Relaxed surfaces of CaYZn4 (Immm)

Miller indices refer to the conventional cell with roughly a = 4.5 Å, b = 7.3 Å, c = 7.7 Å. A slab's termination, or an adsorbate's site, needn't be the most stable one. Unless it was free, the lattice is the bulk crystal's, which may come from another functional.

A (011) slab (3 Ca, 3 Y and 12 Zn atoms), relaxed in r2SCAN with the first 6 atoms held:
18
Lattice="4.4306 0 0 2.2153 5.2775 0 0 0 29.3454" pbc="T T F"
Zn 4.431 4.898 12.92
Y 2.215 2.779 13.292
Zn 4.431 0.659 13.663
Zn 4.431 2.52 15.428
Ca 2.215 0.28 15.927
Zn 2.215 3.318 16.425
Zn 2.215 4.507 7.94
Y 4.431 2.454 7.988
Zn 2.215 0.293 8.437
Zn 2.215 2.433 9.962
Ca 4.431 0.182 10.734
Zn 4.431 3.225 10.985
Y 4.431 2.667 18.376
Zn 2.215 4.837 18.504
Zn 2.215 0.608 19.255
Zn 2.215 2.912 20.511
Zn 4.431 3.937 21.055
Ca 4.431 0.756 21.491

A (121) slab (5 Ca, 5 Y and 20 Zn atoms), relaxed in r2SCAN with the first 6 atoms held:
30
Lattice="5.7236 0 0 -2.3138 8.1649 0 0 0 26.8576" pbc="T T F"
Zn 4.517 2.909 12.924
Zn 0.609 6.945 13.051
Ca 0 0 13.429
Y 1.705 4.082 13.429
Zn 2.801 1.22 13.807
Zn -1.107 5.256 13.934
Ca 1.381 1.84 7.881
Y 3.032 5.892 8.108
Zn 4.335 0.556 8.227
Zn 0.268 4.696 8.193
Zn 0.163 7.117 8.736
Zn 4.221 3.024 8.798
Zn 2.1 3.892 10.136
Zn -1.908 8.03 10.065
Y 3.218 1.029 10.934
Zn 0.394 2.229 11.041
Ca -0.813 5.172 10.961
Zn 2.031 6.34 10.95
Zn 3.016 5.935 15.816
Zn 1.379 1.825 15.907
Ca 4.222 2.993 15.896
Y 0.192 7.136 15.924
Zn 1.31 4.273 16.721
Zn 5.317 0.135 16.793
Zn 3.247 1.048 18.122
Zn -0.811 5.141 18.06
Zn -0.925 7.609 18.63
Y 0.378 2.273 18.75
Zn 3.142 3.469 18.664
Ca 2.029 6.325 18.977

A (010) slab (4 Ca, 4 Y and 16 Zn atoms), relaxed in r2SCAN with the first 12 atoms held:
24
Lattice="4.4306 0 0 0 7.6591 0 0 0 28.0972" pbc="T T F"
Y 0 0 11.281
Ca 2.215 3.83 11.281
Zn 2.215 1.282 13.009
Zn 2.215 6.377 13.009
Zn 0 2.547 13.185
Zn 0 5.112 13.185
Ca 0 0 14.913
Y 2.215 3.83 14.913
Zn 0 2.547 16.641
Zn 0 5.112 16.641
Zn 2.215 1.282 16.816
Zn 2.215 6.377 16.816
Ca 0 0 7.611
Y 2.215 3.83 7.835
Zn 0 2.54 9.34
Zn 0 5.119 9.34
Zn 2.215 1.276 9.48
Zn 2.215 6.383 9.48
Y 0 0 18.544
Ca 2.215 3.83 18.534
Zn 2.215 1.262 20.211
Zn 2.215 6.398 20.211
Zn 0 2.537 20.288
Zn 0 5.122 20.288

A (031) slab (5 Ca, 5 Y and 20 Zn atoms), relaxed in r2SCAN with the first 11 atoms held:
30
Lattice="4.4306 0 0 2.2153 12.0489 0 0 0 26.9486" pbc="T T F"
Zn 2.215 5.507 11.387
Zn 2.215 7.952 12.16
Ca 2.215 2.557 12.267
Zn 4.431 9.211 12.374
Zn 4.431 11.656 13.147
Y 4.431 6.209 13.421
Zn 4.431 0.761 13.695
Zn 4.431 3.206 14.468
Ca 2.215 9.86 14.575
Zn 2.215 4.465 14.682
Zn 2.215 6.911 15.455
Ca 4.431 0.011 7.75
Y 2.215 3.628 8.988
Zn 2.215 9.177 8.978
Zn 4.431 10.269 9.212
Zn 2.215 0.712 9.765
Ca 4.431 7.231 9.879
Zn 4.431 1.955 10.022
Zn 4.431 4.358 10.858
Y 2.215 11.049 11.213
Y 2.215 1.453 15.711
Zn 4.431 8.068 16.042
Ca 4.431 5.126 16.839
Zn 4.431 10.553 16.759
Zn 2.215 11.773 16.93
Zn 4.431 2.163 17.634
Y 2.215 8.794 17.935
Zn 2.215 3.43 18.093
Zn 2.215 5.935 18.87
Zn 4.431 7.119 19.142
